Relaxed structures: Fm-3m LaMg3(110) on P42/mnm MgF2(110)

3 cells of LaMg3(110) on 6 of MgF2(110), with [1-1-2] along [001]; the film is strained by +0.3% and −0.8% in the plane and +0.2% along its normal. The learned potential PET-MAD placed the film on the substrate, for up to three pairs of terminations. DFT then relaxed up to 6 Å on each side of the interface, with the rest of the substrate held and the rest of the film rigid, and the same atoms of each slab alone.

The interface (144 F, 15 La and 117 Mg atoms), relaxed in r2SCAN+rVV10:
276
Lattice="9.08 0 0 0 12.9721 0 0 0 44.8" pbc="T T F"
F 3.024 0.006 6.604
F 6.051 0.006 6.604
F 9.077 0.006 6.604
F 3.024 6.492 6.604
F 6.051 6.492 6.604
F 9.077 6.492 6.604
Mg 1.512 0.001 7.754
Mg 4.538 0.001 7.754
Mg 7.565 0.001 7.754
F 1.515 2.018 7.802
F 4.542 2.018 7.802
F 7.568 2.018 7.802
F 1.515 4.469 7.791
F 4.542 4.469 7.791
F 7.569 4.469 7.791
Mg 1.512 6.487 7.754
Mg 4.538 6.487 7.754
Mg 7.565 6.487 7.754
F 1.515 8.504 7.802
F 4.542 8.504 7.802
F 7.568 8.504 7.802
F 1.515 10.955 7.791
F 4.542 10.955 7.791
F 7.569 10.955 7.791
Mg 0.002 3.244 8.009
Mg 3.028 3.244 8.009
Mg 6.055 3.244 8.009
Mg 0.002 9.73 8.009
Mg 3.028 9.73 8.009
Mg 6.055 9.73 8.009
F 3.025 6.482 9.16
F 6.051 6.482 9.16
F 9.078 6.482 9.16
F 3.025 12.968 9.16
F 6.051 12.968 9.16
F 9.078 12.968 9.16
F 0 3.248 9.916
F 3.027 3.248 9.916
F 6.053 3.248 9.916
F 0 9.734 9.916
F 3.027 9.734 9.916
F 6.053 9.734 9.916
Mg 0 0 11.133
Mg 3.027 0 11.133
Mg 6.054 0 11.133
Mg 0 6.486 11.133
Mg 3.027 6.486 11.133
Mg 6.054 6.486 11.133
F 1.514 1.288 11.166
F 4.54 1.288 11.166
F 7.567 1.288 11.166
Mg 1.513 3.245 11.213
Mg 4.54 3.245 11.213
Mg 7.567 3.245 11.213
F 1.514 5.201 11.171
F 4.541 5.201 11.171
F 7.567 5.201 11.171
F 1.514 7.774 11.166
F 4.54 7.774 11.166
F 7.567 7.774 11.166
Mg 1.513 9.731 11.213
Mg 4.54 9.731 11.213
Mg 7.567 9.731 11.213
F 1.514 11.687 11.171
F 4.541 11.687 11.171
F 7.567 11.687 11.171
F 0 3.243 12.464
F 3.027 3.243 12.464
F 6.053 3.243 12.464
F 0 9.729 12.464
F 3.027 9.729 12.464
F 6.053 9.729 12.464
F 0 0 13.148
F 3.027 0 13.148
F 6.053 0 13.148
F 0 6.486 13.148
F 3.027 6.486 13.148
F 6.053 6.486 13.148
Mg 1.513 0 14.427
Mg 4.54 0 14.427
Mg 7.567 0 14.427
F 1.513 1.963 14.427
F 4.54 1.963 14.427
F 7.567 1.963 14.427
Mg 0 3.243 14.427
Mg 3.027 3.243 14.427
Mg 6.053 3.243 14.427
F 1.513 4.523 14.427
F 4.54 4.523 14.427
F 7.567 4.523 14.427
Mg 1.513 6.486 14.427
Mg 4.54 6.486 14.427
Mg 7.567 6.486 14.427
F 1.513 8.45 14.427
F 4.54 8.45 14.427
F 7.567 8.45 14.427
Mg 0 9.729 14.427
Mg 3.027 9.729 14.427
Mg 6.053 9.729 14.427
F 1.513 11.009 14.427
F 4.54 11.009 14.427
F 7.567 11.009 14.427
F 0 0 15.707
F 3.027 0 15.707
F 6.053 0 15.707
F 0 6.486 15.707
F 3.027 6.486 15.707
F 6.053 6.486 15.707
F 0 3.243 16.391
F 3.027 3.243 16.391
F 6.053 3.243 16.391
F 0 9.729 16.391
F 3.027 9.729 16.391
F 6.053 9.729 16.391
Mg 0 0 17.67
Mg 3.027 0 17.67
Mg 6.053 0 17.67
F 1.513 1.28 17.67
F 4.54 1.28 17.67
F 7.567 1.28 17.67
Mg 1.513 3.243 17.67
Mg 4.54 3.243 17.67
Mg 7.567 3.243 17.67
F 1.513 5.206 17.67
F 4.54 5.206 17.67
F 7.567 5.206 17.67
Mg 0 6.486 17.67
Mg 3.027 6.486 17.67
Mg 6.053 6.486 17.67
F 1.513 7.766 17.67
F 4.54 7.766 17.67
F 7.567 7.766 17.67
Mg 1.513 9.729 17.67
Mg 4.54 9.729 17.67
Mg 7.567 9.729 17.67
F 1.513 11.693 17.67
F 4.54 11.693 17.67
F 7.567 11.693 17.67
F 0 3.243 18.95
F 3.027 3.243 18.95
F 6.053 3.243 18.95
F 0 9.729 18.95
F 3.027 9.729 18.95
F 6.053 9.729 18.95
F 0 0 19.634
F 3.027 0 19.634
F 6.053 0 19.634
F 0 6.486 19.634
F 3.027 6.486 19.634
F 6.053 6.486 19.634
Mg 1.519 0.004 20.924
Mg 4.537 0.007 20.934
Mg 7.562 0.002 20.927
F 1.513 1.969 20.943
F 4.538 1.97 20.933
F 7.568 1.968 20.942
Mg 0 3.243 20.948
Mg 3.027 3.244 20.948
Mg 6.053 3.243 20.938
F 1.513 4.517 20.941
F 4.539 4.519 20.94
F 7.568 4.516 20.93
Mg 1.508 6.483 20.925
Mg 4.545 6.484 20.927
Mg 7.57 6.48 20.934
F 1.512 8.444 20.903
F 4.539 8.446 20.907
F 7.569 8.442 20.912
Mg 0.003 9.729 20.897
Mg 3.024 9.729 20.897
Mg 6.053 9.729 20.889
F 1.514 11.015 20.901
F 4.538 11.016 20.91
F 7.568 11.013 20.905
F 0.005 0.027 22.197
F 3.028 0.04 22.235
F 6.042 0.041 22.226
F 6.065 6.449 22.226
F 3.021 6.462 22.197
F 9.078 6.451 22.234
F 0.014 9.713 22.844
F 3.012 9.748 22.843
F 6.054 9.73 22.823
F 6.054 3.243 22.936
F 3.028 3.221 22.962
F 9.079 3.263 22.962
F 4.56 7.783 24.003
F 7.547 11.679 24.006
F 1.491 7.779 24.068
Mg 1.513 9.731 24.142
Mg 4.529 9.736 24.081
Mg 7.578 9.725 24.082
F 1.535 11.683 24.071
Mg 3.008 0.003 24.241
F 1.468 1.281 24.245
F 7.6 1.27 24.224
Mg 7.55 3.238 24.247
Mg 4.558 3.252 24.247
F 1.559 5.209 24.247
F 4.506 5.22 24.228
Mg 0.019 6.487 24.24
Mg 6.041 6.502 24.222
Mg 3.035 6.561 24.162
F 7.583 7.76 24.18
F 4.524 11.702 24.182
Mg 9.071 12.901 24.161
Mg 6.065 12.96 24.222
F 4.536 1.276 24.271
Mg 1.514 3.245 24.252
F 7.571 5.214 24.274
F 6.053 9.731 25.317
F 3.05 9.593 25.396
F 9.057 9.868 25.398
F 6.054 3.245 25.543
F 9.059 3.235 25.599
F 3.049 3.254 25.598
Mg 2.87 8.654 27.221
Mg 0.155 10.808 27.224
Mg 3.247 1.986 27.333
Mg 8.865 4.503 27.335
Mg 6.073 0.037 27.612
Mg 6.04 6.456 27.611
La 0.065 1.15 27.699
Mg 6.055 3.246 27.735
La 2.968 5.342 27.7
La 6.051 9.732 27.679
Mg 0.076 7.485 27.788
Mg 2.958 11.974 27.788
La 1.522 9.732 30.095
La 4.538 1.186 30.218
Mg 1.516 3.246 30.183
La 7.573 5.307 30.218
Mg 4.515 7.593 30.216
Mg 7.598 11.872 30.214
Mg 7.587 2.099 30.284
Mg 4.525 4.394 30.286
Mg 7.563 8.556 30.294
Mg 4.554 10.912 30.298
Mg 1.508 6.5 30.351
Mg 1.524 12.965 30.351
La 0.002 1.083 32.907
Mg 3.033 2.168 32.907
Mg 6.055 3.245 32.907
Mg 9.079 4.322 32.907
La 3.029 5.407 32.907
Mg 6.059 6.492 32.907
Mg 0.002 7.569 32.907
Mg 3.025 8.647 32.907
La 6.055 9.731 32.907
Mg 0.006 10.816 32.907
Mg 3.028 11.893 32.907
Mg 6.052 12.971 32.907
Mg 1.489 0.006 35.485
Mg 7.59 2.161 35.481
Mg 4.516 4.33 35.485
Mg 1.537 6.485 35.481
Mg 7.543 8.654 35.485
Mg 4.564 10.809 35.481
La 4.539 1.085 35.574
Mg 1.512 3.242 35.559
La 7.565 5.409 35.574
Mg 4.538 7.566 35.559
La 1.512 9.733 35.574
Mg 7.565 11.89 35.559
Mg 6.049 3.245 37.924
Mg 9.076 7.569 37.924
Mg 3.023 11.893 37.924
La 9.075 1.083 38.101
La 3.022 5.407 38.101
La 6.048 9.731 38.101
Mg 5.971 0.049 38.267
Mg 3.1 2.118 38.26
Mg 8.997 4.373 38.267
Mg 6.126 6.442 38.26
Mg 2.944 8.697 38.267
Mg 0.073 10.767 38.26

The strained slab of Fm-3m LaMg3(110) alone (15 La and 45 Mg atoms), relaxed in r2SCAN+rVV10:
60
Lattice="9.08 0 0 0 12.9721 0 0 0 24" pbc="T T F"
Mg 5.982 0.059 6.544
Mg 3.128 2.116 6.538
Mg 9.001 4.388 6.537
Mg 6.149 6.441 6.543
Mg 2.949 8.709 6.54
Mg 0.094 10.77 6.545
La 0.013 1.093 6.671
La 3.036 5.413 6.671
La 6.063 9.736 6.67
Mg 6.065 3.251 6.926
Mg 0.011 7.576 6.927
Mg 3.038 11.899 6.927
La 4.551 1.089 9.319
Mg 1.525 3.252 9.307
La 7.579 5.413 9.319
Mg 4.551 7.576 9.309
La 1.525 9.737 9.318
Mg 7.578 11.9 9.31
Mg 1.491 0.016 9.381
Mg 7.61 2.161 9.382
Mg 4.519 4.341 9.381
Mg 1.558 6.486 9.382
Mg 7.545 8.665 9.381
Mg 4.585 10.81 9.382
Mg 6.063 0.005 12.013
La 0.013 1.09 12.013
Mg 3.043 2.175 12.013
Mg 6.066 3.252 12.012
Mg 0.009 4.329 12.013
La 3.039 5.414 12.013
Mg 6.07 6.499 12.013
Mg 0.012 7.576 12.012
Mg 3.036 8.653 12.013
La 6.066 9.738 12.013
Mg 0.017 10.823 12.013
Mg 3.039 11.9 12.012
Mg 1.5 0.013 14.59
Mg 7.601 2.168 14.586
Mg 4.527 4.337 14.59
Mg 1.548 6.492 14.586
Mg 7.553 8.661 14.59
Mg 4.574 10.816 14.586
La 4.549 1.091 14.679
Mg 1.522 3.249 14.664
La 7.576 5.416 14.679
Mg 4.549 7.573 14.664
La 1.523 9.74 14.679
Mg 7.576 11.897 14.664
Mg 6.06 3.252 17.029
Mg 0.007 7.576 17.029
Mg 3.033 11.9 17.029
La 0.006 1.09 17.206
La 3.032 5.414 17.206
La 6.059 9.738 17.206
Mg 5.981 0.055 17.372
Mg 3.11 2.125 17.365
Mg 9.008 4.38 17.372
Mg 6.137 6.449 17.365
Mg 2.955 8.704 17.372
Mg 0.084 10.773 17.365
